Relaxed point defects in Ba3TaAs3O (Pnma)

Each is one defect in a periodic cell, named by the atoms that it adds and removes. Nearby atoms may have rearranged, and its site needn't be the most stable one. Unless it was free, the lattice is the bulk crystal's, which may come from another functional.

V in place of one Ta atom (As24Ba24O8Ta7V, charge -2, atomic moments summing to 1.6 μB), loosely relaxed in r2SCAN+rVV10:
64
Lattice="6.7468 -11.1126 0 -6.7468 -11.1126 0 0 0 -13.4978" pbc="T T T"
Ta -4.469 -13.898 -12.88
Ta 2.278 -13.882 -12.879
O -2.603 -13.896 -12.78
O 4.144 -13.885 -12.779
As 1.601 -16.032 -11.897
As -5.15 -11.749 -11.899
As 1.594 -11.713 -11.906
As 1.597 -4.955 -11.907
Ba 1.526 -19.447 -11.717
Ba -1.702 -16.164 -11.723
Ba -1.73 -11.624 -11.718
Ba 5.044 -11.618 -11.721
As -1.816 -8.336 -11.7
Ba 1.528 -8.334 -11.749
As 4.894 -8.334 -11.707
Ba -1.729 -5.044 -11.718
As 1.523 -19.447 -8.58
Ba 1.66 -11.621 -8.5
Ba -1.9 -8.335 -8.468
As 1.545 -8.336 -8.534
Ba 1.656 -5.052 -8.501
Ba 1.653 -16.238 -8.42
As -1.792 -16.04 -8.365
As -1.759 -11.721 -8.374
As 4.964 -11.74 -8.365
Ba -5.091 -11.545 -8.418
Ba 4.977 -8.334 -8.441
As -1.766 -4.949 -8.367
O 0.758 -13.884 -7.482
O 0.759 -2.787 -7.482
Ta -1.102 -13.882 -7.384
Ta -1.101 -2.787 -7.383
V 1.041 -19.447 -6.116
Ta 1.08 -8.335 -6.119
O -0.749 -19.447 -6.01
O -0.786 -8.335 -6.02
As 1.762 -17.222 -5.155
As -4.986 -10.558 -5.152
As 1.787 -10.491 -5.152
As 1.793 -6.179 -5.155
Ba -1.582 -17.209 -5.002
As -1.549 -13.884 -4.967
Ba 1.843 -13.938 -5.025
Ba -4.902 -13.842 -5.027
Ba -1.695 -10.606 -4.99
Ba 5.163 -10.572 -5.002
Ba -1.693 -6.063 -4.988
As -1.548 -2.784 -4.967
Ba 1.716 -17.196 -1.804
As -4.913 -13.893 -1.799
Ba -1.527 -13.895 -1.753
As 1.833 -13.886 -1.797
Ba -5.03 -10.586 -1.805
Ba 1.723 -10.602 -1.807
Ba 1.722 -6.067 -1.807
Ba -1.526 -2.774 -1.753
As -1.61 -17.28 -1.59
As -1.585 -10.501 -1.589
As 5.14 -10.502 -1.585
As -1.587 -6.168 -1.59
O -4.124 -8.335 -0.727
O 2.592 -8.334 -0.729
Ta -2.265 -8.335 -0.617
Ta 4.458 -8.334 -0.622

V in place of one Ta atom (As24Ba24O8Ta7V, charge -1, atomic moments summing to 0.8 μB), loosely relaxed in r2SCAN+rVV10:
64
Lattice="6.7468 -11.1126 0 -6.7468 -11.1126 0 0 0 -13.4978" pbc="T T T"
Ta -4.474 -13.898 -12.883
Ta 2.273 -13.885 -12.881
O -2.611 -13.894 -12.78
O 4.137 -13.886 -12.78
As 1.593 -16.046 -11.911
As -5.156 -11.739 -11.91
As 1.587 -11.721 -11.908
As 1.59 -4.952 -11.911
Ba 1.521 -8.337 -11.758
Ba 1.529 -19.449 -11.686
Ba -1.72 -16.163 -11.722
Ba -1.731 -11.626 -11.717
Ba 5.028 -11.618 -11.72
As -1.831 -8.334 -11.687
As 4.904 -8.333 -11.707
Ba -1.73 -5.04 -11.717
As 1.485 -19.444 -8.505
Ba 1.645 -16.218 -8.454
Ba -5.104 -11.559 -8.452
Ba 1.646 -11.626 -8.516
As 1.525 -8.337 -8.539
Ba 4.945 -8.332 -8.462
Ba 1.643 -5.044 -8.516
As -1.796 -16.04 -8.359
As -1.772 -11.722 -8.358
As 4.954 -11.733 -8.354
Ba -1.921 -8.329 -8.446
As -1.78 -4.937 -8.364
O 0.759 -13.894 -7.474
O 0.758 -2.773 -7.476
Ta -1.103 -13.886 -7.378
Ta -1.104 -2.779 -7.379
O -0.729 -19.446 -6.051
V 1.033 -19.447 -6.119
Ta 1.089 -8.333 -6.12
O -0.775 -8.332 -6.016
As 1.775 -17.335 -5.185
As 1.781 -10.505 -5.16
As -4.973 -10.447 -5.185
As 1.784 -6.165 -5.156
Ba -1.587 -17.201 -4.998
Ba 1.849 -13.961 -5.026
As -1.544 -13.89 -4.96
Ba -4.901 -13.823 -5.028
Ba -1.693 -10.596 -4.987
Ba 5.161 -10.577 -4.996
Ba -1.691 -6.066 -4.991
As -1.544 -2.774 -4.961
Ba 1.707 -17.204 -1.808
As -4.915 -13.883 -1.803
As 1.831 -13.897 -1.801
Ba -5.04 -10.577 -1.809
Ba 1.721 -10.604 -1.791
Ba 1.724 -6.064 -1.791
Ba -1.529 -13.892 -1.744
Ba -1.529 -2.771 -1.745
As -1.608 -17.279 -1.591
As -1.6 -10.495 -1.588
As 5.14 -10.498 -1.591
As -1.601 -6.171 -1.587
O -4.145 -8.334 -0.703
O 2.597 -8.334 -0.726
Ta -2.284 -8.334 -0.606
Ta 4.461 -8.333 -0.623

V in place of one Ta atom (As48Ba48O16Ta15V), relaxed in r2SCAN+rVV10:
128
Lattice="13.4936 11.1126 0 13.4936 -11.1126 0 0 11.1126 -13.4978" pbc="T T T"
Ta 9.02 8.336 -12.877
Ta 15.765 8.337 -12.879
Ta 22.514 8.335 -12.877
Ta 15.765 19.443 -12.88
O 4.134 8.331 -12.774
O 10.884 8.337 -12.775
O 17.628 8.337 -12.774
O 10.884 19.447 -12.775
As 8.344 6.174 -11.903
As 15.089 6.177 -11.899
As 21.838 6.175 -11.901
As 1.594 10.489 -11.898
As 8.341 10.496 -11.901
As 15.09 10.499 -11.906
As 21.834 10.497 -11.904
As 15.089 17.279 -11.912
Ba 8.266 13.891 -11.767
Ba 15.013 13.89 -11.766
Ba 21.766 13.891 -11.762
As 11.661 2.778 -11.694
Ba 15.024 2.779 -11.722
As 18.399 2.778 -11.673
Ba 5.025 6.062 -11.716
Ba 11.773 6.065 -11.719
Ba 18.516 6.067 -11.71
Ba 5.02 10.601 -11.708
Ba 11.773 10.605 -11.715
Ba 18.517 10.605 -11.714
Ba 25.265 10.605 -11.72
As 11.655 13.891 -11.691
As 18.402 13.889 -11.696
Ba 11.774 17.177 -11.716
Ba 15.136 -0.486 -8.509
As 8.281 2.78 -8.546
Ba 11.657 2.778 -8.461
As 14.993 2.78 -8.47
As 21.766 2.78 -8.547
Ba 15.134 6.043 -8.512
Ba 1.653 6.068 -8.524
Ba 8.396 6.063 -8.523
Ba 21.889 6.061 -8.522
Ba 8.398 10.608 -8.519
Ba 15.149 10.601 -8.521
Ba 21.891 10.605 -8.521
Ba 11.638 13.891 -8.466
As 15.026 13.891 -8.542
Ba 18.389 13.891 -8.469
Ba 18.362 2.778 -8.444
As 11.71 -0.618 -8.345
As 4.967 6.173 -8.335
As 11.708 6.173 -8.341
As 18.45 6.171 -8.328
As 25.206 6.173 -8.33
As 4.958 10.498 -8.326
As 11.717 10.496 -8.333
As 18.46 10.495 -8.331
O 14.258 -2.772 -7.472
O 7.508 8.336 -7.468
O 14.258 8.327 -7.472
O 21.001 8.331 -7.468
Ta 12.394 -2.773 -7.368
Ta 5.645 8.335 -7.362
Ta 12.394 8.33 -7.368
Ta 19.138 8.332 -7.362
V 14.534 2.78 -6.161
Ta 7.851 2.778 -6.125
Ta 21.346 2.778 -6.125
Ta 14.6 13.891 -6.121
O 5.987 2.778 -6.018
O 12.781 2.779 -6.05
O 19.483 2.779 -6.014
O 12.736 13.892 -6.017
As 8.541 0.617 -5.161
As 22.022 0.614 -5.156
As 15.256 0.74 -5.226
As 15.259 4.819 -5.229
As 1.783 4.949 -5.158
As 8.542 4.937 -5.155
As 22.021 4.942 -5.153
As 15.275 11.723 -5.154
Ba 8.607 -2.774 -5.021
Ba 15.35 -2.748 -5.028
Ba 5.099 0.506 -4.963
Ba 11.877 0.539 -4.986
Ba 18.582 0.515 -4.97
Ba 5.1 5.049 -4.962
Ba 11.88 5.019 -4.984
Ba 18.583 5.041 -4.968
Ba 25.339 5.054 -4.967
Ba 8.606 8.329 -5.02
Ba 15.349 8.304 -5.027
Ba 11.844 11.616 -4.971
As 11.97 -2.762 -4.946
As 5.213 8.335 -4.942
As 11.969 8.322 -4.947
As 18.706 8.331 -4.942
Ba 15.212 -6.065 -1.768
As 8.586 -2.777 -1.799
As 15.332 -2.772 -1.805
Ba 1.721 0.508 -1.767
Ba 8.471 0.511 -1.782
Ba 15.213 0.518 -1.798
Ba 21.962 0.512 -1.778
Ba 8.469 5.047 -1.778
Ba 15.212 5.037 -1.798
Ba 21.961 5.046 -1.775
As 8.586 8.337 -1.799
As 15.334 8.328 -1.806
Ba 5.226 -2.777 -1.725
Ba 11.972 -2.774 -1.728
Ba 18.72 -2.781 -1.725
Ba 11.973 8.331 -1.729
As 11.895 -6.169 -1.59
As 5.148 0.619 -1.574
As 11.899 0.618 -1.596
As 18.636 0.616 -1.596
As 25.39 0.617 -1.596
As 5.145 4.936 -1.58
As 11.898 4.937 -1.597
As 18.638 4.938 -1.596
O 16.096 -8.335 -0.695
O 9.361 2.778 -0.719
O 16.1 2.778 -0.722
O 22.854 2.779 -0.716
Ta 11.224 -8.334 -0.616
Ta 4.467 2.778 -0.596
Ta 11.224 2.778 -0.616
Ta 17.964 2.777 -0.618

V in place of one Ta atom (As48Ba48O16Ta15V, charge +1, atomic moments summing to 0.4 μB), relaxed in r2SCAN+rVV10:
128
Lattice="13.4936 11.1126 0 13.4936 -11.1126 0 0 11.1126 -13.4978" pbc="T T T"
Ta 9.022 8.336 -12.879
Ta 15.769 8.337 -12.882
Ta 22.516 8.335 -12.879
Ta 15.769 19.443 -12.884
O 4.137 8.332 -12.773
O 10.885 8.337 -12.774
O 17.631 8.336 -12.773
O 10.885 19.447 -12.774
As 8.345 6.176 -11.902
As 15.09 6.179 -11.9
As 21.838 6.175 -11.9
As 1.594 10.487 -11.9
As 8.341 10.495 -11.901
As 15.09 10.496 -11.907
As 21.835 10.495 -11.903
As 15.091 17.281 -11.914
Ba 8.261 13.891 -11.771
Ba 15.011 13.89 -11.768
Ba 21.764 13.891 -11.765
As 11.662 2.778 -11.691
Ba 15.019 2.779 -11.733
As 18.395 2.777 -11.67
Ba 5.026 6.063 -11.711
Ba 11.773 6.066 -11.715
Ba 18.515 6.067 -11.704
Ba 5.019 10.601 -11.701
Ba 11.774 10.602 -11.708
Ba 18.517 10.604 -11.708
Ba 25.265 10.604 -11.716
As 11.655 13.89 -11.69
As 18.402 13.889 -11.694
Ba 11.774 17.18 -11.709
Ba 15.136 -0.491 -8.521
As 8.282 2.78 -8.544
Ba 11.652 2.779 -8.457
As 14.996 2.78 -8.464
As 21.767 2.779 -8.546
Ba 15.134 6.048 -8.523
Ba 1.654 6.069 -8.525
Ba 8.396 6.066 -8.524
Ba 21.891 6.062 -8.523
Ba 8.4 10.606 -8.521
Ba 15.149 10.599 -8.521
Ba 21.891 10.603 -8.523
Ba 11.636 13.891 -8.462
As 15.027 13.89 -8.541
Ba 18.385 13.891 -8.465
Ba 18.363 2.778 -8.439
As 11.715 -0.615 -8.342
As 4.968 6.174 -8.332
As 11.71 6.172 -8.338
As 18.448 6.171 -8.323
As 25.209 6.175 -8.327
As 4.956 10.497 -8.322
As 11.718 10.494 -8.33
As 18.461 10.495 -8.326
O 14.26 -2.77 -7.472
O 7.508 8.337 -7.466
O 14.26 8.325 -7.471
O 21.001 8.331 -7.466
Ta 12.396 -2.772 -7.364
Ta 5.645 8.335 -7.357
Ta 12.396 8.329 -7.364
Ta 19.138 8.333 -7.357
V 14.533 2.78 -6.163
Ta 7.849 2.778 -6.127
Ta 21.346 2.778 -6.127
Ta 14.598 13.891 -6.123
O 5.985 2.779 -6.017
O 12.782 2.78 -6.05
O 19.483 2.779 -6.013
O 12.735 13.892 -6.017
As 8.539 0.618 -5.159
As 22.022 0.615 -5.157
As 15.259 0.744 -5.228
As 15.261 4.815 -5.229
As 1.783 4.946 -5.158
As 8.541 4.935 -5.154
As 22.022 4.94 -5.153
As 15.275 11.724 -5.153
Ba 8.61 -2.775 -5.023
Ba 15.355 -2.759 -5.032
Ba 5.097 0.508 -4.957
Ba 11.875 0.54 -4.982
Ba 18.589 0.515 -4.964
Ba 5.099 5.048 -4.958
Ba 11.877 5.019 -4.98
Ba 18.59 5.041 -4.962
Ba 25.341 5.053 -4.961
Ba 8.611 8.329 -5.023
Ba 15.354 8.314 -5.031
Ba 11.846 11.617 -4.967
As 11.969 -2.762 -4.946
As 5.211 8.335 -4.94
As 11.97 8.322 -4.946
As 18.704 8.332 -4.94
Ba 15.214 -6.067 -1.775
As 8.589 -2.777 -1.799
As 15.337 -2.773 -1.806
Ba 1.722 0.511 -1.775
Ba 8.474 0.512 -1.785
Ba 15.218 0.515 -1.796
Ba 21.964 0.513 -1.781
Ba 8.474 5.046 -1.781
Ba 15.218 5.04 -1.797
Ba 21.963 5.045 -1.777
As 8.589 8.337 -1.799
As 15.337 8.33 -1.807
Ba 5.233 -2.778 -1.719
Ba 11.979 -2.774 -1.723
Ba 18.726 -2.78 -1.719
Ba 11.978 8.33 -1.723
As 11.898 -6.169 -1.585
As 5.151 0.622 -1.571
As 11.903 0.622 -1.596
As 18.639 0.618 -1.593
As 25.393 0.619 -1.594
As 5.15 4.932 -1.577
As 11.906 4.932 -1.596
As 18.638 4.937 -1.594
O 16.096 -8.335 -0.697
O 9.362 2.778 -0.718
O 16.099 2.777 -0.721
O 22.856 2.779 -0.714
Ta 11.225 -8.333 -0.611
Ta 4.466 2.778 -0.592
Ta 11.225 2.778 -0.612
Ta 17.963 2.777 -0.614

Mn in place of one Ta atom (As24Ba24MnO8Ta7, charge +2, atomic moments summing to 2.9 μB), relaxed in r2SCAN+rVV10:
64
Lattice="6.7468 -11.1126 0 -6.7468 -11.1126 0 0 0 -13.4978" pbc="T T T"
Ta -4.479 -13.873 -12.9
Ta 2.268 -13.909 -12.899
O -2.621 -13.88 -12.774
O 4.126 -13.901 -12.773
As 1.576 -16.074 -11.924
As -5.172 -11.711 -11.922
As 1.574 -11.744 -11.936
As 1.574 -4.927 -11.941
Ba 1.513 -8.337 -11.78
Ba 1.532 -19.45 -11.709
Ba -1.746 -16.151 -11.719
Ba -1.735 -11.627 -11.701
Ba 5.002 -11.628 -11.719
As -1.842 -8.338 -11.665
As 4.92 -8.332 -11.694
Ba -1.737 -5.043 -11.701
Ba 1.63 -16.121 -8.583
Ba -5.118 -11.66 -8.582
Ba 1.636 -11.627 -8.559
Ba 1.637 -5.044 -8.559
As 1.522 -8.336 -8.537
As 1.51 -19.447 -8.362
Ba -1.864 -8.332 -8.413
Ba 4.861 -8.332 -8.435
As -1.789 -16.041 -8.341
As -1.805 -11.727 -8.316
As 4.96 -11.736 -8.337
As -1.804 -4.939 -8.318
O 0.772 -13.891 -7.482
O 0.773 -2.779 -7.483
Ta -1.092 -13.887 -7.36
Ta -1.092 -2.78 -7.36
Mn 0.959 -19.452 -6.152
Ta 1.124 -8.336 -6.124
O -0.782 -19.449 -6.028
O -0.734 -8.334 -5.99
As 1.809 -17.516 -5.289
As -4.937 -10.275 -5.288
As 1.812 -10.512 -5.175
As 1.811 -6.161 -5.174
Ba -1.618 -17.211 -4.972
Ba -4.864 -13.891 -5.04
Ba 1.883 -13.896 -5.04
Ba 5.131 -10.572 -4.97
As -1.51 -13.901 -4.943
Ba -1.596 -10.603 -4.948
Ba -1.598 -6.064 -4.949
As -1.508 -2.766 -4.943
Ba 1.719 -17.194 -1.768
As -4.894 -13.866 -1.826
As 1.855 -13.913 -1.825
Ba -5.029 -10.587 -1.767
Ba 1.732 -10.609 -1.782
Ba 1.734 -6.061 -1.783
Ba -1.503 -13.882 -1.717
Ba -1.503 -2.78 -1.717
As -1.591 -17.288 -1.6
As -1.6 -10.48 -1.585
As 5.159 -10.49 -1.6
As -1.601 -6.182 -1.584
O -4.157 -8.333 -0.682
O 2.615 -8.335 -0.724
Ta -2.292 -8.332 -0.585
Ta 4.476 -8.334 -0.613

Mn in place of one Ta atom (As24Ba24MnO8Ta7, atomic moments summing to 2.2 μB), loosely relaxed in r2SCAN+rVV10:
64
Lattice="6.7468 -11.1126 0 -6.7468 -11.1126 0 0 0 -13.4978" pbc="T T T"
Ta -4.477 -13.879 -12.885
Ta 2.27 -13.902 -12.883
O -2.616 -13.884 -12.781
O 4.131 -13.896 -12.781
As 1.599 -16.069 -11.904
As -5.15 -11.716 -11.903
As 1.592 -11.735 -11.913
As 1.594 -4.936 -11.917
Ba 1.539 -8.336 -11.759
Ba 1.552 -19.451 -11.68
Ba -1.726 -16.157 -11.735
Ba -1.722 -11.627 -11.713
Ba 5.026 -11.623 -11.733
As -1.819 -8.335 -11.672
As 4.933 -8.332 -11.707
Ba -1.719 -5.038 -11.71
Ba 1.644 -16.175 -8.508
Ba -5.108 -11.608 -8.51
Ba 1.65 -11.621 -8.523
As 1.531 -8.338 -8.541
Ba 1.645 -5.053 -8.524
As 1.502 -19.448 -8.438
As -1.788 -16.039 -8.36
As 4.964 -11.739 -8.357
Ba -1.88 -8.33 -8.428
Ba 4.909 -8.334 -8.45
As -1.784 -11.72 -8.339
As -1.786 -4.945 -8.341
O 0.763 -13.891 -7.474
O 0.764 -2.78 -7.474
Ta -1.101 -13.886 -7.376
Ta -1.1 -2.783 -7.376
Mn 1.021 -19.448 -6.156
O -0.738 -19.448 -6.05
Ta 1.125 -8.335 -6.119
O -0.737 -8.333 -6.004
As 1.77 -17.448 -5.24
As 1.789 -10.517 -5.158
As -4.973 -10.336 -5.24
As 1.792 -6.156 -5.153
Ba -1.618 -17.23 -5
Ba -4.894 -13.87 -5.03
As -1.536 -13.899 -4.954
Ba 1.856 -13.916 -5.032
Ba -1.643 -10.594 -4.975
Ba 5.13 -10.553 -5
Ba -1.646 -6.072 -4.977
As -1.537 -2.769 -4.954
Ba 1.706 -17.212 -1.779
As -4.914 -13.867 -1.811
As 1.831 -13.915 -1.809
Ba -5.04 -10.572 -1.778
Ba 1.727 -10.606 -1.782
Ba 1.73 -6.063 -1.781
Ba -1.527 -13.892 -1.74
Ba -1.524 -2.771 -1.74
As -1.603 -17.278 -1.606
As -1.605 -10.493 -1.588
As 5.148 -10.499 -1.606
As -1.606 -6.173 -1.583
O -4.144 -8.335 -0.678
O 2.616 -8.335 -0.723
Ta -2.279 -8.335 -0.595
Ta 4.48 -8.333 -0.628

Mn in place of one Ta atom (As24Ba24MnO8Ta7, charge -2, atomic moments summing to 3.8 μB), loosely relaxed in r2SCAN+rVV10:
64
Lattice="6.7468 -11.1126 0 -6.7468 -11.1126 0 0 0 -13.4978" pbc="T T T"
Ta -4.466 -13.9 -12.875
Ta 2.28 -13.885 -12.873
O -2.599 -13.898 -12.795
O 4.147 -13.884 -12.794
As 1.614 -16.042 -11.888
As -5.133 -11.742 -11.894
As 1.605 -11.716 -11.898
As 1.607 -4.956 -11.898
Ba 1.564 -19.45 -11.673
Ba -1.699 -16.162 -11.721
Ba -1.714 -11.628 -11.74
Ba 5.049 -11.619 -11.721
As -1.788 -8.332 -11.726
Ba 1.566 -8.339 -11.722
As 4.933 -8.336 -11.68
Ba -1.718 -5.041 -11.741
As 1.612 -19.448 -8.515
Ba 1.669 -11.617 -8.497
Ba -1.853 -8.332 -8.487
As 1.583 -8.336 -8.524
Ba 1.666 -5.054 -8.495
Ba 1.666 -16.22 -8.416
As -1.782 -16.034 -8.387
As -1.752 -11.718 -8.404
As 4.976 -11.737 -8.38
Ba -5.081 -11.563 -8.418
Ba 5.013 -8.329 -8.373
As -1.754 -4.948 -8.409
O 0.756 -13.874 -7.476
O 0.755 -2.796 -7.476
Ta -1.105 -13.878 -7.398
Ta -1.106 -2.789 -7.398
Mn 1.066 -19.449 -6.093
Ta 1.097 -8.335 -6.107
O -0.843 -19.445 -5.958
O -0.77 -8.333 -6.039
As 1.738 -17.198 -5.18
As -5.016 -10.589 -5.18
As 1.761 -10.498 -5.128
As 1.766 -6.174 -5.129
Ba -1.572 -17.237 -4.99
Ba -4.938 -13.869 -5.016
As -1.587 -13.868 -4.991
Ba 1.81 -13.919 -5.016
Ba -1.734 -10.59 -5.028
Ba 5.174 -10.542 -4.987
Ba -1.733 -6.073 -5.032
As -1.591 -2.795 -4.992
Ba 1.709 -17.203 -1.841
As -4.941 -13.897 -1.787
Ba -1.552 -13.9 -1.781
As 1.805 -13.889 -1.786
Ba -5.042 -10.581 -1.839
Ba 1.72 -10.594 -1.788
Ba 1.722 -6.079 -1.792
Ba -1.554 -2.764 -1.781
As -1.604 -17.278 -1.566
As -1.605 -10.501 -1.614
As 5.141 -10.501 -1.567
As -1.607 -6.166 -1.618
O -4.139 -8.336 -0.718
O 2.607 -8.335 -0.703
Ta -2.278 -8.333 -0.637
Ta 4.474 -8.334 -0.595

Mn in place of one Ta atom (As24Ba24MnO8Ta7, charge -3, atomic moments summing to 4.4 μB), loosely relaxed in r2SCAN+rVV10:
64
Lattice="6.7468 -11.1126 0 -6.7468 -11.1126 0 0 0 -13.4978" pbc="T T T"
Ta -4.457 -13.914 -12.872
Ta 2.289 -13.868 -12.873
O -2.588 -13.906 -12.788
O 4.158 -13.875 -12.789
As 1.607 -16.014 -11.884
As -5.141 -11.77 -11.885
As 1.605 -11.703 -11.896
As 1.605 -4.967 -11.895
Ba 1.524 -19.45 -11.742
Ba -1.696 -16.171 -11.718
Ba -1.727 -11.625 -11.73
Ba 5.053 -11.61 -11.72
As -1.808 -8.333 -11.716
Ba 1.538 -8.337 -11.737
As 4.892 -8.333 -11.706
Ba -1.729 -5.042 -11.729
As 1.556 -19.449 -8.651
Ba 1.663 -11.619 -8.498
Ba -1.925 -8.332 -8.475
As 1.549 -8.337 -8.537
Ba 1.661 -5.054 -8.497
Ba 1.651 -16.284 -8.361
As -1.791 -16.029 -8.387
As -1.754 -11.715 -8.391
As 4.962 -11.748 -8.385
Ba -5.095 -11.5 -8.362
Ba 5.027 -8.332 -8.408
As -1.758 -4.95 -8.394
O 0.761 -13.88 -7.484
O 0.761 -2.791 -7.484
Ta -1.098 -13.881 -7.396
Ta -1.098 -2.787 -7.396
Mn 1.087 -19.447 -6.095
Ta 1.078 -8.335 -6.119
O -0.886 -19.447 -6.036
O -0.788 -8.333 -6.032
As 1.764 -17.133 -5.079
As -4.977 -10.65 -5.081
As 1.767 -10.491 -5.139
As 1.773 -6.182 -5.14
Ba -1.536 -17.251 -5.007
Ba -4.924 -13.864 -5.016
As -1.574 -13.872 -4.99
Ba 1.823 -13.924 -5.017
Ba -1.742 -10.593 -5.002
Ba 5.212 -10.529 -5.004
Ba -1.745 -6.072 -5.003
As -1.573 -2.791 -4.989
Ba 1.727 -17.188 -1.825
As -4.927 -13.912 -1.783
Ba -1.542 -13.903 -1.781
As 1.817 -13.871 -1.784
Ba -5.022 -10.597 -1.823
Ba 1.724 -10.596 -1.804
Ba 1.726 -6.075 -1.806
Ba -1.541 -2.762 -1.781
As -1.602 -17.278 -1.571
As -1.575 -10.508 -1.594
As 5.143 -10.503 -1.572
As -1.577 -6.158 -1.589
O -4.112 -8.336 -0.746
O 2.59 -8.335 -0.725
Ta -2.256 -8.335 -0.632
Ta 4.457 -8.335 -0.615

Mn in place of one Ta atom (As24Ba24MnO8Ta7, charge -1, atomic moments summing to 2.9 μB), loosely relaxed in r2SCAN+rVV10:
64
Lattice="6.7468 -11.1126 0 -6.7468 -11.1126 0 0 0 -13.4978" pbc="T T T"
Ta -4.472 -13.889 -12.882
Ta 2.275 -13.893 -12.88
O -2.608 -13.891 -12.785
O 4.139 -13.889 -12.783
As 1.601 -16.054 -11.903
As -5.149 -11.731 -11.901
As 1.594 -11.725 -11.91
As 1.595 -4.946 -11.913
Ba 1.538 -8.337 -11.752
Ba 1.552 -19.449 -11.663
Ba -1.715 -16.159 -11.724
Ba -1.723 -11.626 -11.724
Ba 5.032 -11.619 -11.725
As -1.818 -8.336 -11.685
As 4.923 -8.332 -11.698
Ba -1.725 -5.042 -11.723
As 1.518 -19.446 -8.46
Ba 1.642 -16.195 -8.462
Ba -5.103 -11.587 -8.461
Ba 1.653 -11.622 -8.521
As 1.542 -8.336 -8.535
Ba 1.652 -5.05 -8.519
As -1.796 -16.035 -8.366
As -1.77 -11.715 -8.363
As 4.961 -11.741 -8.365
Ba -1.889 -8.333 -8.444
Ba 4.953 -8.331 -8.418
As -1.776 -4.954 -8.363
O 0.755 -13.879 -7.478
O 0.756 -2.792 -7.478
Ta -1.106 -13.881 -7.383
Ta -1.105 -2.788 -7.384
Mn 1.076 -19.448 -6.095
Ta 1.097 -8.334 -6.116
O -0.715 -19.447 -6.02
O -0.768 -8.333 -6.011
As 1.76 -17.288 -5.228
As -4.986 -10.497 -5.23
As 1.793 -10.499 -5.157
As 1.797 -6.174 -5.151
Ba -1.571 -17.219 -5.009
Ba -4.91 -13.871 -5.025
As -1.556 -13.879 -4.967
Ba 1.837 -13.916 -5.024
Ba -1.69 -10.593 -4.985
Ba 5.178 -10.56 -5.007
Ba -1.691 -6.073 -4.986
As -1.556 -2.785 -4.967
Ba 1.718 -17.201 -1.815
As -4.922 -13.884 -1.801
Ba -1.534 -13.887 -1.755
As 1.824 -13.9 -1.798
Ba -5.03 -10.581 -1.815
Ba 1.724 -10.602 -1.79
Ba 1.725 -6.069 -1.79
Ba -1.535 -2.777 -1.754
As -1.601 -17.28 -1.597
As -1.599 -10.49 -1.593
As 5.148 -10.5 -1.598
As -1.6 -6.175 -1.591
O -4.148 -8.334 -0.695
O 2.611 -8.335 -0.722
Ta -2.286 -8.334 -0.604
Ta 4.476 -8.335 -0.618

Mn in place of one Ta atom (As24Ba24MnO8Ta7, charge +1, atomic moments summing to 1.6 μB), loosely relaxed in r2SCAN+rVV10:
64
Lattice="6.7468 -11.1126 0 -6.7468 -11.1126 0 0 0 -13.4978" pbc="T T T"
Ta -4.475 -13.88 -12.895
Ta 2.273 -13.901 -12.894
O -2.616 -13.883 -12.773
O 4.133 -13.896 -12.772
As 1.587 -16.068 -11.923
As -5.16 -11.714 -11.919
As 1.581 -11.745 -11.917
As 1.582 -4.926 -11.921
Ba 1.533 -8.337 -11.777
Ba 1.551 -19.449 -11.685
Ba -1.738 -16.159 -11.729
Ba -1.728 -11.627 -11.697
Ba 5.012 -11.619 -11.728
As -1.821 -8.337 -11.663
As 4.935 -8.333 -11.716
Ba -1.73 -5.042 -11.697
Ba 1.606 -16.158 -8.561
Ba -5.143 -11.625 -8.561
Ba 1.631 -11.62 -8.536
As 1.515 -8.338 -8.546
Ba 4.894 -8.331 -8.462
Ba 1.632 -5.053 -8.535
As 1.49 -19.449 -8.433
As -1.807 -16.032 -8.353
Ba -1.892 -8.333 -8.424
As -1.83 -11.716 -8.294
As 4.942 -11.746 -8.344
As -1.83 -4.952 -8.296
O 0.752 -13.889 -7.48
O 0.752 -2.782 -7.48
Ta -1.11 -13.887 -7.355
Ta -1.11 -2.782 -7.354
Mn 1.005 -19.448 -6.174
Ta 1.112 -8.334 -6.127
O -0.739 -19.447 -6.048
O -0.747 -8.333 -5.994
As 1.783 -17.499 -5.275
As -4.963 -10.286 -5.276
As 1.794 -10.511 -5.167
As 1.794 -6.159 -5.163
Ba -1.634 -17.225 -5.014
Ba -4.869 -13.894 -5.045
Ba 1.878 -13.892 -5.045
Ba 5.115 -10.556 -5.011
As -1.509 -13.902 -4.933
Ba -1.605 -10.597 -4.935
Ba -1.606 -6.069 -4.936
As -1.508 -2.764 -4.933
Ba 1.734 -17.195 -1.752
As -4.893 -13.867 -1.823
As 1.858 -13.914 -1.822
Ba -5.012 -10.587 -1.75
Ba 1.737 -10.608 -1.78
Ba 1.738 -6.063 -1.779
Ba -1.503 -13.891 -1.72
Ba -1.502 -2.773 -1.72
As -1.578 -17.286 -1.628
As -1.592 -10.492 -1.572
As 5.176 -10.494 -1.63
As -1.593 -6.174 -1.571
O -4.139 -8.334 -0.672
O 2.63 -8.336 -0.734
Ta -2.273 -8.334 -0.583
Ta 4.493 -8.335 -0.638
